Relaxed point defects in Ba4In2Te2Se5 (P4/mbm)

Each is one defect in a periodic cell, named by the atoms that it adds and removes. Nearby atoms may have rearranged, and its site needn't be the most stable one. Unless it was free, the lattice is the bulk crystal's, which may come from another functional.

One interstitial Ag atom (AgBa16In8Se20Te8, net moment 1 μB), relaxed in r2SCAN+rVV10 with the lattice free:
53
Lattice="-8.67 -8.668 0.0118 -8.6159 8.6137 -0.0008 -0.0752 -25.914 -11.382" pbc="T T T"
Se -11.685 -24.548 -9.178
Se -7.46 -23.088 -9.159
Se -10.232 -20.324 -9.161
Se -1.474 -20.23 -9.19
Se -14.433 -18.68 -9.175
Se -5.7 -18.568 -9.212
Se -11.686 -15.936 -9.18
Se -7.366 -14.34 -9.191
Ba -4.322 -21.625 -8.172
Ba -8.761 -17.188 -8.174
Ba -8.737 -26.041 -8.122
Ba -13.181 -21.601 -8.124
Ag -9.921 -22.782 -8.027
In -7.834 -20.692 -8.027
In -13.058 -17.309 -7.496
In -4.371 -17.238 -7.458
In -8.722 -12.972 -7.498
Te -11.489 -18.877 -5.747
Te -14.626 -15.74 -5.746
Te -5.975 -15.723 -5.706
Te -10.287 -14.539 -5.742
Te -7.162 -11.413 -5.735
Te -11.473 -10.228 -5.706
Te -10.406 -6.045 -5.467
Te -15.691 -11.331 -5.404
In -8.726 -12.978 -3.973
In -4.389 -8.642 -4.008
In -8.741 -4.381 -4.039
In -13.028 -8.665 -3.921
Ba -8.754 -8.611 -3.286
Ba -12.973 -4.392 -3.286
Ba -4.41 -4.318 -3.275
Ba -8.678 -0.049 -3.275
Se -10.1 -11.603 -2.306
Se -5.76 -10.013 -2.33
Se -3.024 -7.278 -2.318
Se -15.966 -5.738 -2.307
Se -7.348 -5.699 -2.287
Se -10.06 -2.987 -2.288
Se -11.709 -7.347 -2.161
Se -5.713 -1.351 -2.22
Ba -7.306 5.669 -0.155
Ba -7.357 -2.996 -0.06
Ba -11.652 -1.376 -0.077
Ba -14.353 1.323 -0.078
Ba -10.019 2.958 -0.132
Ba -10.046 -5.684 -0.049
Se -4.384 -4.335 -0.022
Ba -3.032 -1.356 -0.029
Se -8.695 -0.022 -0.021
Se -0.038 -0.006 -0.017
Ba -5.717 1.33 -0.029
Se -4.365 4.321 -0.017

Ag in place of one Ba atom (AgBa15In8Se20Te8, charge -1), loosely relaxed in r2SCAN+rVV10:
52
Lattice="-8.6053 -8.6053 0 8.6053 -8.6053 0 0 -8.6053 11.3377" pbc="T T T"
Ba -1.086 -13.999 0
Se 4.017 -12.778 -0.001
Ag 1.913 -10.997 0.01
Ba -2.929 -9.996 0
Ba 3.002 -7.291 0.008
Ba -1.361 -5.672 0.007
Se 4.312 -4.314 0.003
Se -2.874 -15.795 2.177
Se 7.189 -11.587 2.2
Se -2.951 -7.26 2.202
Se 1.319 -5.704 2.207
Se -5.678 -9.983 2.25
Se 2.958 -9.936 2.313
Se 1.363 -14.393 2.382
Se -1.469 -11.541 2.374
Ba 4.214 -12.879 3.241
Ba -0.023 -17.246 3.27
Ba -4.322 -12.942 3.272
Ba 0.036 -8.696 3.252
In -0.025 -12.938 3.927
In -4.306 -8.607 3.915
In 4.384 -8.53 3.892
In -0.036 -4.329 3.888
Te -7.072 -11.371 5.642
Te -1.593 -5.902 5.61
Te -2.713 -18.743 5.654
Te -5.833 -15.633 5.658
Te 2.759 -15.631 5.676
Te -1.589 -14.511 5.701
Te 1.536 -11.371 5.714
Te -2.73 -10.159 5.67
In -0.042 -21.559 7.411
In -4.291 -17.207 7.423
In 4.37 -17.144 7.443
In -0.038 -12.965 7.45
Ba 0.018 -17.321 8.097
Ba 4.249 -12.955 8.066
Ba -4.411 -12.891 8.091
Ba -0.047 -8.652 8.065
Se -1.512 -20.177 8.949
Se 2.968 -18.561 9.034
Se -7.262 -14.414 8.958
Se -2.941 -15.855 9.143
Se 1.313 -14.341 9.138
Se -1.418 -11.613 9.131
Se 2.933 -9.979 9.074
Se 5.722 -15.792 9.155
Ba 5.623 -18.516 11.332
Se 0.131 -17.498 11.335
Se 8.596 -17.209 11.335
Ba -5.691 -15.84 11.329
Ba 1.335 -11.577 11.336

Ag in place of one Ba atom (AgBa15In8Se20Te8, charge +1), loosely relaxed in r2SCAN+rVV10:
52
Lattice="-8.6053 -8.6053 0 8.6053 -8.6053 0 0 -8.6053 11.3377" pbc="T T T"
Se 2.206 -13.097 0.65
Ag 0.83 -10.962 0.584
Se -2.747 -15.767 2.14
Se -1.412 -3.028 2.106
Se -5.607 -9.977 2.197
Se 3.082 -9.958 2.211
Se -3.01 -7.1 2.182
Se 1.416 -5.66 2.184
Se -1.299 -11.489 2.303
Se 1.71 -14.337 2.666
Ba 0.01 -17.33 3.246
Ba -4.235 -12.923 3.175
Ba 0.102 -8.564 3.272
Ba 4.406 -12.731 3.522
In 4.441 -8.507 3.804
In -0.014 -4.343 3.844
In -4.281 -8.559 3.883
In 0.016 -12.806 4.016
Te 2.812 -7.015 5.527
Te -1.501 -14.511 5.641
Te -7.046 -11.351 5.563
Te -2.712 -10.174 5.608
Te -1.556 -5.891 5.608
Te -2.66 -18.668 5.654
Te 2.755 -15.739 5.739
Te 1.565 -11.299 5.795
In 0.051 -21.55 7.377
In -4.292 -17.126 7.381
In 4.318 -17.383 7.524
In -0.031 -12.969 7.486
Ba -4.348 -12.905 7.749
Ba -0.03 -8.67 8.031
Ba 0.098 -17.345 8.079
Ba 4.323 -12.979 8.064
Se -7.091 -14.469 8.779
Se -1.41 -20.189 8.946
Se 3.008 -10.002 9.017
Se 5.721 -15.876 9.08
Se -2.973 -15.7 9.09
Se 1.391 -14.328 9.109
Se 2.996 -18.786 9.222
Se -1.512 -11.684 9.159
Ba -1.034 -22.649 11.21
Ba -5.634 -16.035 11.226
Se -4.205 -21.53 11.301
Ba -2.897 -18.58 11.275
Ba 5.717 -18.425 11.321
Se -8.546 -17.191 11.324
Se 0.046 -17.222 11.301
Ba 3.058 -15.915 11.318
Ba -1.2 -14.337 11.317
Ba 1.406 -11.593 11.286

Ag in place of one Ba atom (AgBa15In8Se20Te8, charge +3), loosely relaxed in r2SCAN+rVV10:
52
Lattice="-8.6053 -8.6053 0 8.6053 -8.6053 0 0 -8.6053 11.3377" pbc="T T T"
Ba -1.2 -14.146 0.045
Se -4.234 -12.921 0.035
Se 0.047 -8.542 0.025
Ba -1.215 -5.671 0.01
Ag 0.47 -11.059 0.141
Ba 3.034 -7.311 0.073
Se 2.062 -13.044 0.277
Se 3.013 -10.125 2.241
Se -5.621 -9.942 2.196
Se -3 -7.097 2.185
Se 1.356 -5.603 2.248
Se -2.883 -15.806 2.312
Se 1.61 -14.217 2.347
Se -1.347 -11.466 2.272
Se 7.036 -11.481 2.259
Ba 0.114 -17.236 3.248
Ba -4.292 -12.852 3.23
Ba 0.051 -8.58 3.256
Ba 4.334 -12.948 3.605
In 4.876 -9.187 3.589
In 0.046 -12.737 3.949
In -4.29 -8.54 3.88
In -0.068 -4.26 3.871
Te -1.444 -14.491 5.591
Te -7.036 -11.287 5.573
Te -2.685 -10.11 5.593
Te 2.751 -15.685 5.71
Te -1.542 -5.871 5.663
Te 1.623 -11.312 5.767
Te -2.605 -18.762 5.877
Te -6.02 -15.474 5.978
In 0.043 -21.455 7.33
In 4.31 -17.319 7.506
In -4.243 -17.142 7.452
In 0.064 -13.005 7.457
Ba -4.102 -12.752 7.721
Ba -0.091 -8.788 8.027
Ba 0.151 -17.277 8.144
Ba 4.35 -12.98 8.152
Se -6.81 -14.587 8.336
Se 2.994 -9.989 9.049
Se -1.231 -20.269 9.143
Se 5.728 -15.869 9.093
Se -2.939 -15.662 9.093
Se 3.008 -18.773 9.185
Se 1.436 -14.321 9.15
Se -1.392 -11.685 9.162
Ba 5.697 -18.459 11.224
Ba -5.617 -16.038 11.225
Ba -2.928 -18.535 11.304
Se -8.564 -17.155 11.292
Ba 1.394 -11.583 11.314

Ag in place of one Ba atom (AgBa15In8Se20Te8, charge -3), loosely relaxed in r2SCAN+rVV10:
52
Lattice="-8.6053 -8.6053 0 8.6053 -8.6053 0 0 -8.6053 11.3377" pbc="T T T"
Ba 5.584 -9.961 0.019
Se -0.122 -8.392 0.04
Ba 2.962 -7.327 0.01
Ba -1.351 -5.533 0.037
Se -4.265 -4.359 0.049
Ba 1.405 -2.948 -0.001
Ag 0.92 -10.903 0.312
Se -1.033 -11.501 2.008
Se -2.842 -15.81 2.171
Se 2.941 -9.961 2.224
Se 1.422 -14.402 2.257
Se 7.28 -11.511 2.267
Se -5.594 -9.967 2.253
Se -2.973 -7.22 2.266
Se 1.473 -5.578 2.275
Ba -4.119 -12.856 3.224
Ba 4.246 -12.923 3.223
Ba 0.023 -8.567 3.243
Ba 0.084 -17.189 3.284
In 0.102 -12.917 3.838
In 4.346 -8.561 3.834
In 0.054 -4.261 3.946
In -4.229 -8.616 4.034
Te -2.408 -10.295 5.319
Te -2.695 -18.717 5.603
Te -5.808 -15.614 5.617
Te -1.521 -14.463 5.589
Te -1.538 -5.864 5.65
Te 2.747 -15.698 5.722
Te 1.628 -11.385 5.669
Te -6.956 -11.308 5.705
In 0.047 -21.502 7.442
In -4.276 -17.194 7.381
In -0.01 -12.931 7.397
In 4.155 -17.801 7.586
Ba 4.273 -13.131 8.036
Ba -0.165 -8.669 8.027
Ba 0.076 -17.305 8.163
Ba -4.448 -12.78 8.211
Se -1.549 -20.19 8.916
Se -7.246 -14.485 8.93
Se 2.946 -10.011 9
Se -2.906 -15.841 9.063
Se 1.327 -14.266 9.13
Se -1.376 -11.578 9.089
Se 5.576 -15.971 9.158
Se 2.531 -18.904 9.687
Ba -1.106 -22.719 11.221
Se -4.238 -21.523 11.328
Ba -2.939 -18.538 11.29
Ba -5.613 -15.852 11.3
Se 0.027 -8.637 11.317

Ag in place of one Ba atom (AgBa15In8Se20Te8, charge -2, atomic moments summing to 0.6 μB), loosely relaxed in r2SCAN+rVV10:
52
Lattice="-8.6053 -8.6053 0 8.6053 -8.6053 0 0 -8.6053 11.3377" pbc="T T T"
Ba 5.601 -9.959 0.015
Se -0.085 -8.438 0.013
Ba 2.983 -7.297 0.004
Ba -1.375 -5.561 0.022
Se -4.308 -4.336 0.026
Ag 0.999 -10.843 0.215
Se -1.019 -11.493 2.037
Se -2.853 -15.822 2.177
Se -5.61 -9.992 2.245
Se 2.938 -9.975 2.192
Se 1.445 -14.449 2.342
Se 7.27 -11.545 2.251
Se -2.951 -7.242 2.275
Se 1.448 -5.616 2.271
Ba -4.148 -12.877 3.228
Ba 4.256 -12.906 3.206
Ba 0.046 -17.234 3.282
Ba 0.029 -8.592 3.261
In 4.329 -8.578 3.825
In 0.092 -12.927 3.856
In 0.03 -4.298 3.937
In -4.28 -8.614 3.993
Te -2.575 -10.287 5.47
Te -2.719 -18.743 5.606
Te -5.822 -15.635 5.613
Te -1.541 -14.461 5.609
Te 1.608 -11.368 5.671
Te -7.002 -11.34 5.703
Te -1.553 -5.887 5.65
Te 2.734 -15.732 5.762
In 0.022 -21.535 7.442
In -4.287 -17.203 7.381
In -0.008 -12.93 7.404
In 4.207 -17.564 7.578
Ba -0.099 -8.675 8.049
Ba 0.034 -17.28 8.122
Ba 4.287 -13.046 8.052
Ba -4.409 -12.843 8.175
Se -7.23 -14.467 8.946
Se -1.485 -20.185 8.974
Se 2.953 -10.007 9.027
Se 5.627 -15.93 9.146
Se -2.918 -15.847 9.064
Se 1.34 -14.27 9.119
Se -1.377 -11.581 9.094
Se 2.686 -18.769 9.482
Ba -1.086 -22.723 11.265
Se -4.226 -21.529 11.334
Ba -2.944 -18.55 11.309
Ba -5.623 -15.851 11.316
Ba 1.394 -11.571 11.335
Se 0.025 -8.64 11.327

Ag in place of one Ba atom (AgBa15In8Se20Te8, atomic moments summing to 0.7 μB), loosely relaxed in r2SCAN+rVV10:
52
Lattice="-8.6053 -8.6053 0 8.6053 -8.6053 0 0 -8.6053 11.3377" pbc="T T T"
Se 0 -17.191 0.001
Ba -1.077 -13.988 0.004
Se 3.985 -12.701 0.006
Ag 2.082 -10.825 0.009
Ba -2.923 -10.009 0.003
Se 0.205 -8.925 0.003
Ba -1.338 -5.652 0.003
Se -2.906 -15.825 2.155
Se 7.181 -11.601 2.188
Se -5.676 -9.982 2.241
Se -2.941 -7.277 2.171
Se 1.312 -5.727 2.197
Se 1.385 -14.398 2.407
Se -1.471 -11.552 2.386
Se 2.857 -10.065 2.419
Ba -0.018 -17.264 3.265
Ba -4.333 -12.94 3.264
Ba 4.255 -12.934 3.301
Ba -0.008 -8.682 3.303
In -0.012 -12.933 3.938
In -4.302 -8.62 3.904
In 4.37 -8.539 3.874
In -0.036 -4.338 3.877
Te -7.073 -11.374 5.617
Te 5.852 -10.152 5.64
Te 2.755 -7.047 5.64
Te -1.601 -5.904 5.613
Te 2.756 -15.663 5.687
Te -1.595 -14.522 5.696
Te 1.533 -11.384 5.742
Te -2.747 -10.165 5.688
In -0.037 -21.547 7.396
In -4.301 -17.199 7.431
In 4.386 -17.132 7.452
In -0.051 -12.97 7.455
Ba -0.015 -17.29 8.043
Ba -4.4 -12.911 8.042
Ba 4.234 -12.938 8.071
Ba -0.035 -8.66 8.073
Se -1.508 -20.149 8.922
Se -7.258 -14.399 8.948
Se 2.886 -18.616 8.96
Se 1.298 -14.351 9.145
Se -1.434 -11.619 9.138
Se 2.938 -9.968 9.09
Se -2.954 -15.837 9.168
Se 5.713 -15.799 9.172
Se -4.279 -21.517 11.336
Ba 5.68 -18.481 11.326
Ba -5.701 -15.834 11.327
Ba 3.037 -15.839 11.332
Ba 1.348 -11.564 11.334

Ag in place of one Ba atom (AgBa15In8Se20Te8, charge +2, atomic moments summing to 0.7 μB), loosely relaxed in r2SCAN+rVV10:
52
Lattice="-8.6053 -8.6053 0 8.6053 -8.6053 0 0 -8.6053 11.3377" pbc="T T T"
Se 2.052 -13.096 0.462
Ag 0.899 -10.866 0.663
Se 7.186 -11.624 2.129
Se -2.812 -15.816 2.178
Se 3.087 -10.064 2.191
Se -5.614 -9.981 2.197
Se -2.995 -7.101 2.18
Se 1.423 -5.673 2.197
Se -1.275 -11.484 2.28
Se 1.717 -14.289 2.546
Ba 0.008 -17.32 3.249
Ba -4.248 -12.92 3.179
Ba 0.056 -8.536 3.311
Ba 4.445 -12.798 3.574
In 4.394 -8.574 3.837
In 0.002 -4.335 3.847
In -4.288 -8.557 3.867
In 0.036 -12.808 3.996
Te -5.826 -15.63 5.597
Te -1.493 -14.513 5.611
Te -7.033 -11.339 5.568
Te -2.703 -10.14 5.596
Te -1.514 -5.899 5.639
Te -2.675 -18.698 5.683
Te 2.744 -15.707 5.692
Te 1.584 -11.32 5.78
In 0.076 -21.522 7.377
In -4.276 -17.137 7.416
In 4.307 -17.347 7.501
In -0.013 -12.989 7.474
Ba -4.265 -12.851 7.73
Ba -0.042 -8.692 8.039
Ba 0.102 -17.343 8.073
Ba 4.315 -12.975 8.092
Se -6.989 -14.463 8.731
Se -1.37 -20.208 8.982
Se 2.987 -9.99 9.037
Se 5.72 -15.87 9.067
Se -2.952 -15.696 9.093
Se 1.39 -14.349 9.115
Se 2.992 -18.764 9.197
Se -1.472 -11.675 9.151
Ba -1.147 -22.669 11.242
Ba -5.613 -16.061 11.242
Se -4.24 -21.529 11.314
Ba -2.902 -18.592 11.278
Ba 5.711 -18.438 11.307
Se -8.561 -17.155 11.324
Se 0.034 -17.2 11.317
Ba 3.062 -15.928 11.321
Ba -1.202 -14.309 11.327
Ba 1.388 -11.591 11.299

Rb in place of one Ba atom (Ba15In8RbSe20Te8, charge +1), relaxed in r2SCAN+rVV10:
52
Lattice="-8.6053 -8.6053 0 8.6053 -8.6053 0 0 -8.6053 11.3377" pbc="T T T"
Se -4.263 -12.912 0.035
Ba -1.29 -14.227 0.105
Ba 5.707 -9.957 0.09
Se -8.079 -8.786 0.621
Se -6.185 -9.625 1.902
Se -2.962 -15.892 2.215
Se 1.427 -14.175 2.23
Se 7.218 -11.662 2.229
Se -1.446 -11.555 2.211
Se 2.917 -9.995 2.215
Se -3.006 -7.317 2.184
Se 1.394 -5.733 2.243
Ba -0.029 -8.646 3.212
Ba -4.28 -13.067 3.298
Ba 4.308 -12.87 3.262
Rb -0.181 -17.144 3.832
In -4.621 -8.361 3.846
In -0.01 -12.878 3.88
In 4.318 -8.691 3.902
In 0.025 -4.331 3.897
Te -2.992 -10.12 5.415
Te 1.54 -11.285 5.634
Te 2.773 -7.069 5.63
Te -1.552 -5.949 5.626
Te -1.611 -14.343 5.712
Te -7.009 -11.416 5.677
Te 5.812 -10.272 5.71
Te 2.697 -15.511 5.803
In -0.009 -21.602 7.394
In -4.308 -17.235 7.419
In 4.375 -17.177 7.427
In 0.026 -12.838 7.427
Ba 0.108 -8.623 7.853
Ba -4.296 -12.855 8.026
Ba 0.012 -17.248 8.056
Ba 4.361 -12.919 8.088
Se -2.892 -15.825 9.022
Se 1.385 -14.308 9.038
Se -1.321 -20.195 9.083
Se 2.99 -18.534 9.089
Se 5.874 -15.938 9.144
Se -7.287 -14.384 9.092
Se -1.308 -11.427 9.096
Se 2.916 -9.966 9.108
Ba -5.46 -15.699 11.222
Ba 1.363 -11.824 11.245
Se 4.349 -21.416 11.273
Ba 1.347 -20.174 11.307
Ba -2.97 -18.547 11.251
Se -0.012 -17.213 11.304
Ba 2.993 -15.921 11.321
Ba -1.346 -14.246 11.332

Rb in place of one Ba atom (Ba15In8RbSe20Te8, charge +3), relaxed in r2SCAN+rVV10:
52
Lattice="-8.6053 -8.6053 0 8.6053 -8.6053 0 0 -8.6053 11.3377" pbc="T T T"
Se -4.262 -12.909 0.046
Ba 5.608 -9.913 0.013
Ba 2.985 -7.308 0.021
Ba -1.321 -5.605 0.014
Ba 1.338 -2.973 0.036
Se 0.014 -17.151 0.07
Se 4.287 -12.938 0.086
Se -0.055 -8.605 0.088
Se -2.855 -15.834 2.21
Se 0.881 -13.785 2.181
Se -0.894 -12.006 2.218
Se 7.257 -11.496 2.249
Se -5.64 -9.992 2.227
Se 2.931 -10.02 2.206
Se -2.876 -7.279 2.179
Se 1.413 -5.637 2.241
Ba -0.017 -17.258 3.343
Ba -4.311 -12.975 3.322
Ba 4.382 -12.844 3.329
Ba 0.111 -8.557 3.317
In 4.332 -8.636 3.835
In -4.255 -8.615 3.859
In 0.031 -4.27 3.911
In -0.01 -12.951 4.48
Te 2.73 -15.588 5.516
Te -5.828 -15.648 5.631
Te -2.696 -10.22 5.575
Te -1.552 -5.893 5.594
Te 1.567 -19.921 5.68
Te 5.83 -10.163 5.674
Te -1.636 -14.568 5.909
Te 1.609 -11.291 5.882
In 4.286 -17.206 7.302
In -0.02 -21.545 7.381
In -4.326 -17.188 7.441
In -0.017 -12.927 7.634
Ba 4.252 -12.92 8.039
Ba -0.062 -8.636 8.025
Ba -0.01 -17.258 8.098
Ba -4.354 -12.878 8.092
Se -7.219 -14.416 8.927
Se -1.48 -20.172 8.964
Se 2.975 -18.508 9.028
Se 5.649 -15.822 8.96
Se -2.953 -15.85 9.152
Se 1.389 -14.329 9.176
Se -1.42 -11.52 9.174
Se 2.902 -9.921 9.15
Ba -1.353 -22.846 11.106
Rb 1.32 -20.181 11.088
Ba -2.955 -18.578 11.3
Ba -5.637 -15.847 11.323

Rb in place of one Ba atom (Ba15In8RbSe20Te8, charge +2, atomic moments summing to 0.6 μB), relaxed in r2SCAN+rVV10:
52
Lattice="-8.6053 -8.6053 0 8.6053 -8.6053 0 0 -8.6053 11.3377" pbc="T T T"
Se -4.268 -12.902 0.048
Ba 5.617 -9.907 0.025
Ba 3.002 -7.3 0.027
Ba -1.317 -5.616 0.014
Ba 1.346 -2.967 0.025
Se 0.015 -17.165 0.06
Se 4.297 -12.948 0.079
Se -0.039 -8.608 0.075
Se -2.88 -15.814 2.231
Se 0.879 -13.794 2.176
Se -0.903 -11.999 2.223
Se 7.253 -11.528 2.236
Se -5.645 -9.974 2.218
Se 2.922 -10.007 2.208
Se -2.897 -7.261 2.185
Se 1.384 -5.657 2.241
Ba -0.048 -17.275 3.305
Ba -4.341 -12.978 3.3
Ba 4.381 -12.827 3.318
Ba 0.108 -8.554 3.317
In 4.312 -8.618 3.846
In -4.273 -8.601 3.862
In 0.015 -4.293 3.918
In -0.007 -12.957 4.474
Te 2.721 -15.593 5.538
Te -2.689 -10.208 5.562
Te 2.761 -7.05 5.631
Te -1.565 -5.882 5.617
Te -7.026 -11.33 5.663
Te 5.852 -10.155 5.654
Te -1.638 -14.564 5.914
Te 1.616 -11.298 5.88
In 4.297 -17.211 7.308
In -0.006 -21.529 7.39
In -4.31 -17.2 7.421
In -0.008 -12.923 7.636
Ba 0.001 -17.265 8.086
Ba -4.371 -12.893 8.088
Ba 4.285 -12.922 8.061
Ba -0.028 -8.606 8.06
Se -1.457 -20.15 8.976
Se 2.978 -18.527 9.018
Se 5.654 -15.847 8.98
Se -7.235 -14.365 8.989
Se -2.954 -15.851 9.146
Se 2.937 -9.949 9.12
Se 1.396 -14.332 9.173
Se -1.422 -11.515 9.162
Ba -1.363 -22.857 11.12
Rb 1.334 -20.169 11.108
Ba -2.957 -18.577 11.294
Ba -5.656 -15.871 11.298

Rb in place of one Ba atom (Ba31In16RbSe40Te16, charge -1), relaxed in r2SCAN+rVV10:
104
Lattice="8.6053 8.6053 -11.3377 8.6053 -8.6053 -11.3377 -8.6053 8.6053 -11.3377" pbc="T T T"
Te 10.203 5.837 -28.324
Te 5.841 7.011 -28.324
In 8.616 4.289 -26.593
In 4.289 8.593 -26.593
Ba 4.306 4.302 -25.942
Ba 4.301 12.904 -25.942
Se 9.976 2.922 -24.916
Se 7.248 5.671 -24.932
Se 2.924 7.234 -24.914
Se 5.67 9.964 -24.933
Se 8.606 0 -22.668
Ba 11.578 1.332 -22.669
Ba 7.272 2.97 -22.676
Se 4.313 4.302 -22.683
Ba 1.333 5.633 -22.669
Ba 9.94 5.633 -22.686
Ba 5.634 7.271 -22.685
Se 0 8.606 -22.666
Ba 2.97 9.939 -22.675
Se 4.302 12.898 -22.682
Ba 2.939 1.31 -22.64
Ba 1.31 14.272 -22.637
Se 14.182 1.412 -20.452
Se 1.412 3.028 -20.451
Se 3.03 -1.413 -20.449
Se 11.528 -1.384 -20.411
Se 5.683 1.384 -20.413
Se 9.964 2.939 -20.43
Se -1.383 5.685 -20.411
Se 7.242 5.682 -20.427
Se 2.94 7.246 -20.428
Se 5.68 9.97 -20.43
Se 1.383 11.527 -20.412
Se -1.412 14.184 -20.449
Ba 8.607 0.001 -19.402
Ba 4.303 4.311 -19.405
Ba 12.9 4.301 -19.405
Ba 0 8.606 -19.402
Rb 0.001 0.001 -19.28
In 4.287 0.008 -18.761
In 12.929 -0.009 -18.761
In -0.007 4.285 -18.762
In 8.607 4.308 -18.757
In 4.309 8.605 -18.757
In 0.009 12.927 -18.761
Te 10.169 -2.742 -17.002
Te 5.881 -1.553 -17.004
Te 2.766 1.595 -16.988
Te 11.332 1.553 -17.006
Te 7.044 2.742 -17.004
Te -1.597 2.768 -16.988
Te 1.556 5.876 -17.004
Te 10.175 5.867 -17.002
Te -2.738 7.047 -17.001
Te 5.87 7.038 -17.002
Te 2.738 10.163 -17.005
Te -1.557 11.334 -17.005
In 4.315 0.014 -15.256
In -0.015 4.315 -15.256
In 8.605 -4.307 -15.245
In 8.603 4.306 -15.245
In -4.309 8.604 -15.244
In 4.305 8.607 -15.245
Ba -0.001 -0.001 -14.653
Ba 4.302 -4.298 -14.605
Ba 8.605 0 -14.598
Ba 4.298 4.304 -14.605
Ba -0.001 8.604 -14.599
Se 9.99 -5.668 -13.591
Se 7.239 -2.937 -13.578
Se 2.935 -1.357 -13.594
Se 5.681 1.372 -13.577
Se 1.357 2.933 -13.596
Se 9.971 2.937 -13.58
Se -1.371 5.682 -13.576
Se 7.22 5.666 -13.588
Se -5.666 7.219 -13.587
Se 2.938 7.238 -13.579
Se -2.939 9.972 -13.58
Se 5.666 9.991 -13.59
Se 0 0 -11.352
Ba 7.295 -5.666 -11.302
Se 4.304 -4.293 -11.345
Ba 5.635 -1.333 -11.337
Ba 2.972 1.334 -11.348
Ba -1.334 2.972 -11.348
Ba 7.273 2.973 -11.33
Se 4.292 4.304 -11.345
Ba 1.334 5.635 -11.337
Ba -2.972 7.273 -11.33
Ba 5.666 7.295 -11.302
Se 2.925 -1.366 -9.09
Se 5.665 1.358 -9.092
Se 1.365 2.924 -9.092
Se -1.357 5.668 -9.09
Ba 0 0.001 -8.069
Ba -4.293 4.303 -8.067
Ba 4.304 4.294 -8.067
In 4.3 -0.002 -7.419
In 0.003 4.3 -7.419
Te 2.734 1.566 -5.667
Te -1.569 2.739 -5.668
Ba 0 -0.001 -3.268
Se 0 0 -0.073

Mg in place of one In atom (Ba16In7MgSe20Te8, charge +1), relaxed in r2SCAN+rVV10:
52
Lattice="-8.6053 -8.6053 0 8.6053 -8.6053 0 0 -8.6053 11.3377" pbc="T T T"
Se 0.012 -17.18 0.05
Se -4.28 -12.897 0.048
Ba -2.943 -9.952 0.012
Se -0.005 -8.628 0.047
Ba -5.645 -7.252 0.011
Ba -1.329 -5.631 0.022
Ba 1.331 -2.971 0.018
Se 4.273 -12.918 0.054
Se -2.934 -15.85 2.223
Se 0.86 -13.779 2.165
Se -0.889 -12.026 2.193
Se 7.23 -11.523 2.245
Se -5.671 -9.987 2.245
Se 2.934 -9.981 2.215
Se 1.376 -5.668 2.249
Se -2.916 -7.248 2.251
Ba -0.072 -17.231 3.305
Ba -4.317 -12.993 3.306
Ba 4.336 -12.827 3.306
Ba 0.096 -8.578 3.306
In -4.301 -8.615 3.882
In 4.303 -8.616 3.893
In 0.001 -4.292 3.913
Mg -0.004 -12.895 4.4
Te 2.698 -15.603 5.556
Te -2.686 -10.221 5.56
Te -1.567 -5.869 5.644
Te 1.562 -19.936 5.654
Te 5.854 -10.168 5.682
Te 2.747 -7.049 5.668
Te -1.617 -14.542 5.801
Te 1.63 -11.288 5.818
In 4.308 -17.212 7.282
In 0.001 -21.521 7.395
In -4.307 -17.205 7.45
In 0.005 -12.923 7.487
Ba -0.047 -17.176 8.072
Ba -4.275 -12.953 8.071
Ba 4.256 -12.866 8.075
Ba 0.036 -8.644 8.073
Se 2.963 -18.553 8.964
Se 5.653 -15.863 8.959
Se -1.378 -20.143 9.055
Se -7.228 -14.289 9.063
Se 1.377 -14.297 9.137
Se -1.38 -11.545 9.123
Se -5.631 -18.526 9.198
Se -2.974 -15.875 9.192
Ba -1.407 -22.91 11.146
Ba 1.395 -20.111 11.149
Ba 5.631 -18.539 11.323
Ba 2.981 -15.885 11.331
